Relaxed surfaces of Mn22GaB6 (F-43m)

Miller indices refer to the conventional cell with roughly a = 10.9 Å. A slab's termination, or an adsorbate's site, needn't be the most stable one. Unless it was free, the lattice is the bulk crystal's, which may come from another functional.

A (111) slab (12 B, 2 Ga and 44 Mn atoms, net moment 2.8 μB), relaxed in r2SCAN with the first 22 atoms held:
58
Lattice="7.7015 0 0 3.8176 6.7544 0 0 0 25.2845" pbc="T T F"
Mn 11.472 6.718 10.429
Ga 3.861 2.282 11.13
B 7.649 1.975 11.306
B 5.502 5.735 11.25
B 9.724 5.71 11.303
Mn 6.311 3.7 11.616
Mn 8.967 3.692 11.683
Mn 7.614 6 11.684
Mn 1.788 1.047 11.897
Mn 5.892 1.021 11.892
Mn 3.796 4.671 11.895
Mn 7.676 2.115 13.389
Mn 5.603 5.696 13.388
Mn 9.653 5.682 13.395
Mn 3.858 0.727 13.593
Mn 2.503 3.048 13.635
Mn 5.193 3.067 13.618
B 1.734 1.022 14.003
B 5.977 1.027 14.004
B 3.821 4.768 13.976
Mn 7.641 4.47 14.153
Mn 7.69 0.02 14.822
Mn 5.589 1.319 6.918
Mn 2.024 1.208 7.048
Mn 3.857 4.28 7.004
Mn 7.729 2.923 7.167
Mn 6.296 5.378 7.272
Mn 9.084 5.372 7.308
B 3.9 0.238 7.771
B 2.059 3.341 7.848
B 5.705 3.359 7.856
Mn 11.433 6.724 7.939
Mn 3.844 2.243 8.555
Mn 7.64 4.5 9.411
Mn 2.526 0.061 9.514
Mn 5.097 0.069 9.545
Mn 1.266 2.172 9.507
Mn 6.375 2.154 9.5
Mn 2.603 4.51 9.549
Mn 5.026 4.54 9.497
Mn 8.84 2.238 15.733
Mn 10.162 4.58 15.723
Mn 6.378 6.626 15.745
Mn 8.922 6.684 15.739
Mn 3.759 2.262 15.841
Mn 6.456 2.269 15.75
Mn 5.075 4.555 15.802
Mn 7.726 4.483 16.741
Ga 0.165 0.038 17.409
B 9.481 3.415 17.376
B 5.9 3.423 17.483
B 7.636 6.467 17.532
Mn 2.512 1.4 17.927
Mn 5.275 1.352 17.932
Mn 3.809 3.837 18.043
Mn 9.489 5.502 18.189
Mn 7.708 2.522 18.299
Mn 5.987 5.408 18.382

A (111) slab (12 B, 2 Ga and 44 Mn atoms, net moment 2.3 μB), relaxed in r2SCAN with the first 23 atoms held:
58
Lattice="7.7015 0 0 3.8176 6.7544 0 0 0 25.8936" pbc="T T F"
B 3.858 0.268 10.687
B 2.13 3.281 10.714
B 5.589 3.276 10.714
Mn 11.496 6.724 10.864
Mn 3.843 2.275 11.533
Mn 6.404 2.148 12.441
Mn 5.03 4.52 12.442
Mn 2.541 0.093 12.463
Mn 5.097 0.073 12.506
Mn 1.249 2.179 12.488
Mn 2.6 4.482 12.499
Mn 7.671 4.507 12.464
Mn 11.472 6.718 13.388
Ga 3.861 2.282 14.089
B 5.502 5.735 14.209
B 7.649 1.975 14.265
B 9.724 5.71 14.261
Mn 6.311 3.7 14.575
Mn 8.967 3.692 14.642
Mn 7.614 6 14.642
Mn 1.788 1.047 14.855
Mn 5.892 1.021 14.851
Mn 3.796 4.671 14.854
Mn 3.777 2.218 7.068
B 2.058 1.197 8.042
B 3.784 4.239 8.046
B 5.512 1.204 8.06
Ga 7.667 4.5 8.056
Mn 10.199 5.978 8.129
Mn 7.659 1.58 8.244
Mn 5.169 5.924 8.236
Mn 3.842 0.151 8.541
Mn 2.043 3.288 8.552
Mn 5.579 3.258 8.573
Mn 1.985 1.165 10.116
Mn 5.643 1.201 10.108
Mn 3.833 4.373 10.087
Mn 7.709 2.955 10.336
Mn 9.076 5.341 10.309
Mn 6.34 5.301 10.354
Mn 5.611 5.693 16.343
Mn 7.666 2.115 16.366
Mn 9.671 5.701 16.352
Mn 3.852 0.744 16.561
Mn 5.152 3.039 16.614
Mn 2.504 3.054 16.636
B 1.713 1.013 16.917
B 6.013 0.997 16.942
B 3.828 4.812 16.907
Mn 7.689 4.482 17.189
Mn 0.029 0.022 17.902
Mn 8.929 2.214 18.737
Mn 5.105 4.522 18.728
Mn 6.395 6.625 18.659
Mn 6.458 2.204 18.757
Mn 2.578 4.552 18.765
Mn 8.958 6.664 18.778
Mn 3.834 2.183 19.09

A (110) slab (18 B, 3 Ga and 66 Mn atoms, net moment 9.2 μB), relaxed in r2SCAN with the first 29 atoms held:
87
Lattice="7.7914 0 0 -0.0807 10.8636 0 0 0 24.6366" pbc="T T F"
Mn 2.076 1.304 11.021
Mn 5.659 1.308 11.02
Ga 7.764 2.673 11.048
Mn 6.524 5.436 11.004
Mn 3.842 5.46 11.02
Mn 7.696 8.225 11.009
B 3.812 8.444 10.98
Mn 1.984 9.61 11.047
Mn 5.637 9.6 11.041
B 3.861 2.479 11.122
Mn 1.186 5.487 11.07
Mn 7.7 10.84 12.194
Mn 2.428 7.334 12.31
Mn 5.169 7.34 12.315
Mn 2.489 3.62 12.389
Mn 5.164 3.639 12.403
B 5.622 0.031 12.703
B 2.148 0.051 12.683
Mn 3.814 9.62 12.808
Mn 3.872 1.338 12.877
Mn 7.727 4.206 13.062
Mn 7.703 6.793 13.087
B 1.658 5.472 13.231
B 5.987 5.493 13.177
Mn 6.418 1.892 13.51
Mn 1.314 1.883 13.554
Mn 6.347 9.046 13.584
Mn 1.281 9.069 13.609
Mn 3.819 5.539 13.657
Mn 6.127 4.048 6.995
Mn 1.585 4.106 6.997
Mn 1.627 6.831 7.021
Mn 6.126 6.786 6.981
Mn -0.019 10.79 6.966
B -0.014 2.625 7.176
Mn 2.67 10.776 7.157
Mn 5.128 10.782 7.212
Mn 3.838 2.703 7.31
Ga 3.899 8.117 7.302
B -0.039 8.232 7.274
Mn 3.862 5.425 8.097
Mn 1.387 1.755 8.361
Mn 6.403 1.769 8.434
Mn 6.369 9.058 8.525
Mn 1.233 9.065 8.598
B 6.015 5.439 8.825
Mn 7.759 4.14 8.941
B 1.7 5.471 8.883
Mn 7.736 6.754 8.976
Mn 3.873 1.286 9.274
Mn 3.784 9.593 9.265
B 2.17 0.021 9.398
B 5.507 10.852 9.43
Mn 2.48 3.577 9.682
Mn 5.236 3.602 9.72
Mn 2.467 7.295 9.701
Mn 5.196 7.291 9.714
Mn 7.779 0.067 9.797
Mn 2.664 0.05 14.824
B 7.747 2.998 14.845
Mn 1.692 6.78 14.844
Mn 5.054 0.066 14.859
Mn 7.773 0.06 14.946
Mn 3.829 2.811 14.863
Mn 1.767 4.196 14.882
Mn 5.91 4.207 14.873
Mn 5.93 6.767 14.859
Ga 3.822 8.156 14.93
B 7.698 7.963 14.984
Mn 3.819 5.461 16.12
Mn 6.341 1.934 16.165
Mn 1.332 1.96 16.203
Mn 6.259 9.083 16.246
Mn 1.318 9.082 16.257
B 1.645 5.467 16.487
B 5.992 5.465 16.507
Mn 7.724 4.19 16.696
B 2.031 0.152 16.827
Mn 7.708 6.811 16.788
B 5.642 0.147 16.947
Mn 3.841 1.392 16.999
Mn 3.778 9.668 17.154
Mn 2.474 7.24 17.417
Mn 2.483 3.707 17.49
Mn 5.168 3.695 17.489
Mn 5.153 7.237 17.455
Mn 7.742 0.071 17.561

A (100) slab (12 B, 2 Ga and 44 Mn atoms, net moment 1.3 μB), relaxed in r2SCAN with the first 20 atoms held:
58
Lattice="7.6998 0 0 0.0374 7.7014 0 0 0 25.2328" pbc="T T F"
Mn 1.726 7.668 11.133
Mn 5.821 7.695 11.129
Mn 7.6 1.829 11.185
Mn 7.622 5.879 11.17
Mn 5.052 2.527 11.8
Mn 2.42 2.556 11.768
Mn 2.375 5.104 11.767
Mn 5.015 5.184 11.754
B 7.566 7.661 12.266
Mn 7.517 3.842 12.612
Ga 3.804 7.64 12.621
B 3.749 3.852 12.972
Mn 1.174 1.271 13.447
Mn 6.275 6.295 13.438
Mn 6.253 1.284 13.463
Mn 1.222 6.416 13.488
Mn 3.677 2.012 14.07
Mn 5.52 3.816 14.076
Mn 1.861 3.856 14.092
Mn 3.675 5.609 14.089
Ga 7.612 3.805 7.445
Mn 2.324 2.511 7.789
Mn 5.198 5.195 7.831
B 7.641 7.673 7.815
Mn 5.244 2.564 7.897
Mn 2.355 5.156 7.893
Mn 5.652 0.066 8.589
Mn 7.628 5.903 8.63
Mn 1.91 7.643 8.556
Mn 7.657 1.721 8.665
Mn 3.759 3.758 9.728
Mn 3.765 1.182 9.885
B 1.666 1.756 9.86
Mn 1.113 3.816 9.894
B 1.656 5.885 9.87
B 5.942 6.018 9.869
Mn 3.793 6.382 9.882
B 5.898 1.777 9.96
Mn 6.377 3.89 9.969
B 5.405 2.072 15.307
Mn 7.51 2.617 15.342
Mn 7.538 5.096 15.305
B 5.388 5.504 15.329
Mn 4.912 7.647 15.272
Mn 2.466 0 15.356
B 1.88 2.064 15.365
B 1.962 5.637 15.395
Mn 7.565 7.691 15.439
Mn 3.599 2.044 16.576
Mn 5.59 3.793 16.631
Mn 3.716 5.681 16.613
Mn 1.731 3.873 16.691
Mn 1.137 1.252 17.346
Mn 6.052 1.303 17.309
B 3.663 3.859 17.407
Mn 1.263 6.32 17.384
Mn 6.211 6.363 17.37
Mn 3.665 0.018 17.919
